Relaxed structures: Pmc21 InGaN2(010) [wurtzite (10-10)] on P3221 SiO2(10-10)

3 cells of InGaN2(010) on 2 of SiO2(10-10), with [001] along [0001]; the film is strained by −1.2% and −2.8% in the plane and +1.6% along its normal. The learned potential PET-MAD placed the film on the substrate, for up to three pairs of terminations. DFT then relaxed up to 6 Å on each side of the interface, with the rest of the substrate held and the rest of the film rigid, and the same atoms of each slab alone.

The strained slab of Pmc21 InGaN2(010) [wurtzite (10-10)] alone (24 Ga, 24 In and 48 N atoms), relaxed in r2SCAN+rVV10:
96
Lattice="0 5.3827 0 -9.748 0 0 0 0 35.84" pbc="T T F"
N -9.307 4.843 7.087
N -6.058 4.843 7.087
N -2.808 4.843 7.087
In -9.307 2.804 7.258
In -6.058 2.804 7.258
In -2.809 2.804 7.258
Ga -7.683 5.33 7.978
Ga -4.433 5.33 7.978
Ga -1.184 5.33 7.978
N -7.683 1.868 8.191
N -4.434 1.868 8.191
N -1.184 1.868 8.191
N -7.683 4.571 9.825
N -4.433 4.571 9.825
N -1.184 4.571 9.825
Ga -7.683 2.657 9.993
Ga -4.433 2.657 9.993
Ga -1.184 2.657 9.993
N -9.307 2.089 10.907
N -6.058 2.089 10.907
N -2.809 2.089 10.907
In -9.307 5.315 10.947
In -6.058 5.315 10.947
In -2.809 5.315 10.947
In -9.309 2.637 12.987
In -6.06 2.637 12.987
In -2.811 2.637 12.987
N -9.309 4.79 13.048
N -6.06 4.79 13.048
N -2.811 4.79 13.048
Ga -7.685 5.338 14.002
Ga -4.435 5.338 14.002
Ga -1.186 5.338 14.002
N -7.685 1.882 14.117
N -4.435 1.882 14.117
N -1.186 1.882 14.117
N -7.685 4.573 15.776
N -4.435 4.573 15.776
N -1.186 4.573 15.776
Ga -7.685 2.647 15.891
Ga -4.435 2.647 15.891
Ga -1.186 2.647 15.891
N -9.31 2.099 16.845
N -6.06 2.099 16.845
N -2.811 2.099 16.845
In -9.309 5.328 16.905
In -6.06 5.328 16.905
In -2.811 5.328 16.905
In -9.309 2.637 18.932
In -6.06 2.637 18.932
In -2.811 2.637 18.932
N -9.309 4.79 18.992
N -6.06 4.79 18.992
N -2.811 4.79 18.992
Ga -7.685 5.338 19.946
Ga -4.435 5.338 19.946
Ga -1.186 5.338 19.946
N -7.685 1.882 20.061
N -4.435 1.882 20.061
N -1.186 1.882 20.061
N -7.685 4.573 21.72
N -4.435 4.573 21.72
N -1.186 4.573 21.72
Ga -7.685 2.647 21.835
Ga -4.435 2.647 21.835
Ga -1.186 2.647 21.835
N -9.31 2.099 22.789
N -6.06 2.099 22.789
N -2.811 2.099 22.789
In -9.309 5.328 22.849
In -6.06 5.328 22.849
In -2.811 5.328 22.849
In -9.309 2.622 24.888
In -6.059 2.622 24.888
In -2.81 2.622 24.888
N -9.309 4.778 24.924
N -6.06 4.778 24.924
N -2.81 4.778 24.924
Ga -7.684 5.349 25.826
Ga -4.435 5.349 25.826
Ga -1.186 5.349 25.826
N -7.685 1.879 26.017
N -4.435 1.879 26.017
N -1.186 1.879 26.017
N -7.686 4.565 27.635
N -4.437 4.565 27.635
N -1.187 4.565 27.635
Ga -7.683 2.65 27.863
Ga -4.434 2.65 27.863
Ga -1.184 2.65 27.863
In -9.31 0.145 28.53
In -6.061 0.145 28.53
In -2.812 0.145 28.53
N -9.308 2.167 28.767
N -6.059 2.167 28.767
N -2.809 2.167 28.767

The interface (24 Ga, 24 In, 48 N, 60 O and 30 Si atoms), relaxed in r2SCAN+rVV10:
186
Lattice="0 5.3827 0 -9.748 0 0 0 0 57.6" pbc="T T F"
O -5.275 4.505 6.647
O -0.401 4.505 6.647
Si -4.905 3.753 7.898
Si -0.031 3.753 7.898
O -5.613 2.419 8.44
O -0.739 2.419 8.44
O -8.673 4.196 8.994
O -3.799 4.196 8.994
O -7.62 1.178 9.584
O -2.746 1.178 9.584
Si -6.153 1.794 9.83
Si -1.279 1.794 9.83
Si -8.588 5.38 10.106
Si -3.714 5.38 10.106
O -5.193 0.599 10.336
O -0.319 0.599 10.336
O -6.186 2.972 10.932
O -1.312 2.972 10.932
O -8.052 4.76 11.489
O -3.178 4.76 11.489
Si -7.129 3.579 12.092
Si -2.255 3.579 12.092
O -8.072 2.396 12.656
O -3.198 2.396 12.656
O -6.204 4.193 13.257
O -1.33 4.193 13.257
O -5.219 1.19 13.825
O -0.345 1.19 13.825
Si -8.616 1.794 14.051
Si -3.742 1.794 14.051
Si -6.179 0 14.351
Si -1.305 0 14.351
O -7.656 0.604 14.577
O -2.782 0.604 14.577
O -8.641 2.984 15.146
O -3.767 2.984 15.146
O -5.636 4.779 15.744
O -0.762 4.779 15.744
Si -9.575 3.588 16.312
Si -4.701 3.588 16.312
O -5.636 2.398 16.88
O -0.762 2.398 16.88
O -8.641 4.193 17.478
O -3.767 4.193 17.478
O -7.656 1.19 18.046
O -2.782 1.19 18.046
Si -6.179 1.794 18.272
Si -1.305 1.794 18.272
Si -8.616 0 18.572
Si -3.742 0 18.572
O -5.219 0.604 18.798
O -0.345 0.604 18.798
O -6.204 2.984 19.367
O -1.33 2.984 19.367
O -8.073 4.779 19.965
O -3.199 4.779 19.965
Si -7.138 3.588 20.533
Si -2.264 3.588 20.533
O -8.073 2.398 21.101
O -3.199 2.398 21.101
O -6.204 4.193 21.699
O -1.33 4.193 21.699
O -5.219 1.19 22.267
O -0.345 1.19 22.267
Si -8.616 1.794 22.493
Si -3.742 1.794 22.493
Si -1.31 0.017 22.763
Si -6.172 5.375 22.804
O -7.654 0.597 23.008
O -2.793 0.584 22.986
O -8.64 2.945 23.641
O -3.82 2.914 23.672
O -0.667 4.838 24.116
O -5.649 4.712 24.187
Si 0.001 3.5 24.677
Si -4.892 3.41 24.794
O -1.114 2.344 24.885
O -5.9 2.17 25.122
O -2.302 0.241 26.02
O -9.157 3.9 26.133
O -4.184 3.85 26.198
Si -1.398 1.556 26.262
O -7.252 0.2 26.483
Si -6.145 1.399 26.549
O -9.676 1.123 26.853
O -4.669 0.886 27.025
Si -3.52 5.127 26.96
Si -8.729 5.188 27.01
O -2.108 2.472 27.331
O -6.729 2.456 27.587
N -2.872 4.868 28.604
N -9.097 4.781 28.691
Ga -2.712 2.97 28.95
N -5.99 4.848 29.141
Ga -9.145 2.964 29.169
Ga -6.01 3.026 29.151
In -1.127 0.238 29.683
N -4.286 2.394 29.894
N -1.07 2.394 29.894
In -4.352 0.269 29.987
In -7.589 0.247 30.065
N -7.649 2.359 30.105
N -1.107 5.112 31.891
In -1.102 2.945 31.995
In -4.335 2.959 31.99
In -7.611 2.966 32.135
N -7.63 5.095 32.145
N -4.321 5.1 32.089
Ga -9.266 0.259 33
Ga -5.961 0.257 33.017
Ga -2.703 0.259 32.99
N -5.941 2.182 33.138
N -2.714 2.186 33.125
N -9.271 2.174 33.16
N -9.226 4.88 34.786
N -5.976 4.88 34.786
N -2.727 4.88 34.786
Ga -9.226 2.953 34.901
Ga -5.976 2.953 34.901
Ga -2.727 2.953 34.901
In -7.601 0.252 35.915
In -4.352 0.252 35.915
In -1.102 0.252 35.915
N -7.601 2.406 35.855
N -4.352 2.406 35.855
N -1.102 2.406 35.855
In -7.601 2.944 37.942
In -4.352 2.944 37.942
In -1.102 2.944 37.942
N -7.601 5.097 38.002
N -4.352 5.097 38.002
N -1.102 5.097 38.002
Ga -9.226 0.262 38.956
Ga -5.976 0.262 38.956
Ga -2.727 0.262 38.956
N -9.226 2.189 39.071
N -5.976 2.189 39.071
N -2.727 2.189 39.071
N -9.226 4.88 40.73
N -5.976 4.88 40.73
N -2.727 4.88 40.73
Ga -9.226 2.953 40.845
Ga -5.976 2.953 40.845
Ga -2.727 2.953 40.845
N -7.601 2.406 41.799
N -4.352 2.406 41.799
N -1.102 2.406 41.799
In -7.601 0.252 41.86
In -4.352 0.252 41.86
In -1.102 0.252 41.86
In -7.601 2.944 43.886
In -4.352 2.944 43.886
In -1.102 2.944 43.886
N -7.601 5.097 43.947
N -4.352 5.097 43.947
N -1.102 5.097 43.947
Ga -9.226 0.262 44.901
Ga -5.976 0.262 44.901
Ga -2.727 0.262 44.901
N -9.226 2.189 45.015
N -5.976 2.189 45.015
N -2.727 2.189 45.015
N -9.228 4.873 46.671
N -5.979 4.873 46.671
N -2.729 4.873 46.671
Ga -9.227 2.944 46.801
Ga -5.977 2.944 46.801
Ga -2.728 2.944 46.801
In -7.604 0.28 47.752
In -4.354 0.28 47.752
In -1.105 0.28 47.752
N -7.603 2.425 47.754
N -4.354 2.425 47.754
N -1.104 2.425 47.754
In -7.6 2.934 49.912
In -4.351 2.934 49.912
In -1.102 2.934 49.912
N -7.604 5.065 49.891
N -4.355 5.065 49.891
N -1.105 5.065 49.891
Ga -9.228 0.447 50.535
Ga -5.979 0.447 50.535
Ga -2.729 0.447 50.535
N -9.226 2.199 50.954
N -5.977 2.199 50.954
N -2.728 2.199 50.954

The strained slab of Pmc21 InGaN2(010) [wurtzite (10-10)] alone (24 Ga, 24 In and 48 N atoms), relaxed in r2SCAN+rVV10:
96
Lattice="0 5.3827 0 -9.748 0 0 0 0 35.84" pbc="T T F"
N -9.227 4.898 6.856
N -5.978 4.898 6.856
N -2.728 4.898 6.856
Ga -9.227 3.149 7.285
Ga -5.978 3.149 7.285
Ga -2.729 3.149 7.285
In -7.602 0.253 7.901
In -4.353 0.253 7.901
In -1.104 0.253 7.901
N -7.603 2.381 7.934
N -4.353 2.381 7.934
N -1.104 2.381 7.934
In -7.604 2.975 10.068
In -4.354 2.975 10.068
In -1.105 2.975 10.068
N -7.604 5.116 10.071
N -4.354 5.116 10.071
N -1.105 5.116 10.071
Ga -9.228 0.257 11.017
Ga -5.979 0.257 11.017
Ga -2.729 0.257 11.017
N -9.228 2.186 11.152
N -5.979 2.186 11.152
N -2.73 2.186 11.152
N -9.229 4.886 12.805
N -5.979 4.886 12.805
N -2.73 4.886 12.805
Ga -9.229 2.96 12.92
Ga -5.979 2.96 12.92
Ga -2.73 2.96 12.92
In -7.604 0.259 13.934
In -4.355 0.259 13.934
In -1.105 0.259 13.934
N -7.604 2.412 13.874
N -4.355 2.412 13.874
N -1.105 2.412 13.874
In -7.604 2.95 15.961
In -4.354 2.95 15.961
In -1.105 2.95 15.961
N -7.604 5.103 16.021
N -4.355 5.103 16.021
N -1.105 5.103 16.021
Ga -9.229 0.269 16.975
Ga -5.979 0.269 16.975
Ga -2.73 0.269 16.975
N -9.229 2.195 17.09
N -5.979 2.195 17.09
N -2.73 2.195 17.09
N -9.229 4.886 18.749
N -5.979 4.886 18.749
N -2.73 4.886 18.749
Ga -9.229 2.96 18.864
Ga -5.979 2.96 18.864
Ga -2.73 2.96 18.864
N -7.604 2.412 19.819
N -4.355 2.412 19.819
N -1.105 2.412 19.819
In -7.604 0.259 19.879
In -4.355 0.259 19.879
In -1.105 0.259 19.879
In -7.604 2.95 21.905
In -4.354 2.95 21.905
In -1.105 2.95 21.905
N -7.604 5.103 21.966
N -4.355 5.103 21.966
N -1.105 5.103 21.966
Ga -9.229 0.269 22.92
Ga -5.979 0.269 22.92
Ga -2.73 0.269 22.92
N -9.229 2.195 23.035
N -5.979 2.195 23.035
N -2.73 2.195 23.035
N -9.231 4.879 24.69
N -5.982 4.879 24.69
N -2.732 4.879 24.69
Ga -9.23 2.951 24.821
Ga -5.98 2.951 24.821
Ga -2.731 2.951 24.821
In -7.607 0.287 25.771
In -4.357 0.287 25.771
In -1.108 0.287 25.771
N -7.606 2.431 25.773
N -4.356 2.431 25.773
N -1.107 2.431 25.773
In -7.603 2.94 27.931
In -4.354 2.94 27.931
In -1.105 2.94 27.931
N -7.607 5.071 27.91
N -4.358 5.071 27.91
N -1.108 5.071 27.91
Ga -9.231 0.453 28.554
Ga -5.981 0.453 28.554
Ga -2.732 0.453 28.554
N -9.229 2.205 28.973
N -5.98 2.205 28.973
N -2.73 2.205 28.973

The interface (24 Ga, 24 In, 48 N, 60 O and 30 Si atoms), relaxed in r2SCAN+rVV10:
186
Lattice="0 5.3827 0 -9.748 0 0 0 0 57.6" pbc="T T F"
O -8.764 3.945 7.147
O -3.89 3.945 7.147
O -6.995 0.761 7.385
O -2.122 0.761 7.385
Si -8.28 5.165 7.936
Si -3.406 5.165 7.936
O -9.342 1.032 8.242
O -4.468 1.032 8.242
Si -5.91 1.584 8.154
Si -1.036 1.584 8.154
O -6.19 2.802 9.098
O -1.316 2.802 9.098
O -7.778 4.863 9.5
O -2.904 4.863 9.5
Si -7.112 3.586 10.196
Si -2.238 3.586 10.196
O -8.122 2.469 10.771
O -3.248 2.469 10.771
O -6.176 4.16 11.382
O -1.302 4.16 11.382
O -5.216 1.18 11.905
O -0.342 1.18 11.905
Si -8.619 1.802 12.15
Si -3.745 1.802 12.15
Si -6.179 0 12.451
Si -1.305 0 12.451
O -7.656 0.604 12.677
O -2.782 0.604 12.677
O -8.641 2.984 13.245
O -3.767 2.984 13.245
O -5.636 4.779 13.843
O -0.762 4.779 13.843
Si -9.575 3.588 14.411
Si -4.701 3.588 14.411
O -5.636 2.398 14.98
O -0.762 2.398 14.98
O -8.641 4.193 15.578
O -3.767 4.193 15.578
O -7.656 1.19 16.146
O -2.782 1.19 16.146
Si -6.179 1.794 16.372
Si -1.305 1.794 16.372
Si -8.616 0 16.672
Si -3.742 0 16.672
O -5.219 0.604 16.898
O -0.345 0.604 16.898
O -6.204 2.984 17.466
O -1.33 2.984 17.466
O -8.073 4.779 18.064
O -3.199 4.779 18.064
Si -7.138 3.588 18.632
Si -2.264 3.588 18.632
O -8.073 2.398 19.201
O -3.199 2.398 19.201
O -6.204 4.193 19.799
O -1.33 4.193 19.799
O -5.219 1.19 20.367
O -0.345 1.19 20.367
Si -8.616 1.794 20.593
Si -3.742 1.794 20.593
Si -6.179 0 20.893
Si -1.305 0 20.893
O -7.656 0.604 21.119
O -2.782 0.604 21.119
O -8.641 2.984 21.687
O -3.767 2.984 21.687
O -0.767 4.747 22.282
O -5.625 4.822 22.289
Si -4.682 3.631 22.821
Si -9.508 3.638 22.903
O -5.636 2.447 23.352
O -0.585 2.51 23.732
O -3.665 4.219 23.914
O -8.548 4.373 23.973
O -2.532 1.087 24.651
O -7.549 1.274 24.682
Si -6.056 1.864 24.785
Si -3.653 5.378 25.033
Si -1.154 1.817 25.077
Si -8.433 0.027 25.206
O -5.12 0.622 25.185
O -0.123 0.675 25.648
O -5.886 3.088 25.842
O -1.401 2.881 26.298
O -3.337 4.629 26.42
O -7.843 4.612 26.495
Si -2.78 3.283 27.132
Si -6.898 3.4 27.089
O -3.623 1.92 27.192
O -7.528 1.923 27.402
N -6.204 3.989 28.606
In -2.945 0.676 28.735
In -6.259 0.777 28.739
In -9.316 0.734 28.773
N -2.801 3.912 28.776
N -9.381 4.032 28.898
Ga -4.544 3.366 29.639
N -4.591 1.45 29.848
N -1.284 1.477 29.806
Ga -7.85 3.43 29.82
Ga -1.185 3.422 29.774
N -7.781 1.517 30.03
N -4.554 4.148 31.415
Ga -4.566 0.692 31.625
Ga -1.295 0.7 31.618
N -7.76 4.178 31.595
N -1.311 4.157 31.559
Ga -7.795 0.709 31.73
N -6.144 1.246 32.628
N -2.934 1.238 32.568
N -9.45 1.255 32.616
In -2.948 3.398 32.635
In -9.419 3.407 32.666
In -6.132 3.393 32.655
In -9.421 0.704 34.683
In -6.171 0.704 34.683
In -2.922 0.704 34.683
N -9.421 3.933 34.743
N -6.172 3.933 34.743
N -2.922 3.933 34.743
Ga -7.796 3.385 35.697
Ga -4.547 3.385 35.697
Ga -1.297 3.385 35.697
N -7.796 1.459 35.812
N -4.547 1.459 35.812
N -1.297 1.459 35.812
N -7.796 4.15 37.471
N -4.547 4.15 37.471
N -1.297 4.15 37.471
Ga -7.796 0.694 37.586
Ga -4.547 0.694 37.586
Ga -1.297 0.694 37.586
N -9.421 1.242 38.54
N -6.172 1.242 38.54
N -2.922 1.242 38.54
In -9.421 3.395 38.6
In -6.171 3.395 38.6
In -2.922 3.395 38.6
In -9.421 0.704 40.627
In -6.171 0.704 40.627
In -2.922 0.704 40.627
N -9.421 3.933 40.688
N -6.172 3.933 40.688
N -2.922 3.933 40.688
Ga -7.796 3.385 41.642
Ga -4.547 3.385 41.642
Ga -1.297 3.385 41.642
N -7.796 1.459 41.756
N -4.547 1.459 41.756
N -1.297 1.459 41.756
N -7.796 4.15 43.416
N -4.547 4.15 43.416
N -1.297 4.15 43.416
Ga -7.796 0.694 43.531
Ga -4.547 0.694 43.531
Ga -1.297 0.694 43.531
N -9.421 1.242 44.485
N -6.172 1.242 44.485
N -2.922 1.242 44.485
In -9.421 3.395 44.545
In -6.171 3.395 44.545
In -2.922 3.395 44.545
In -9.42 0.718 46.583
In -6.171 0.718 46.583
In -2.921 0.718 46.583
N -9.42 3.945 46.62
N -6.171 3.945 46.62
N -2.922 3.945 46.62
Ga -7.796 3.375 47.522
Ga -4.546 3.375 47.522
Ga -1.297 3.375 47.522
N -7.796 1.462 47.713
N -4.547 1.462 47.713
N -1.297 1.462 47.713
N -7.797 4.159 49.331
N -4.548 4.159 49.331
N -1.299 4.159 49.331
Ga -7.794 0.691 49.558
Ga -4.545 0.691 49.558
Ga -1.296 0.691 49.558
In -9.422 3.195 50.225
In -6.172 3.195 50.225
In -2.923 3.195 50.225
N -9.419 1.174 50.462
N -6.17 1.174 50.462
N -2.921 1.174 50.462
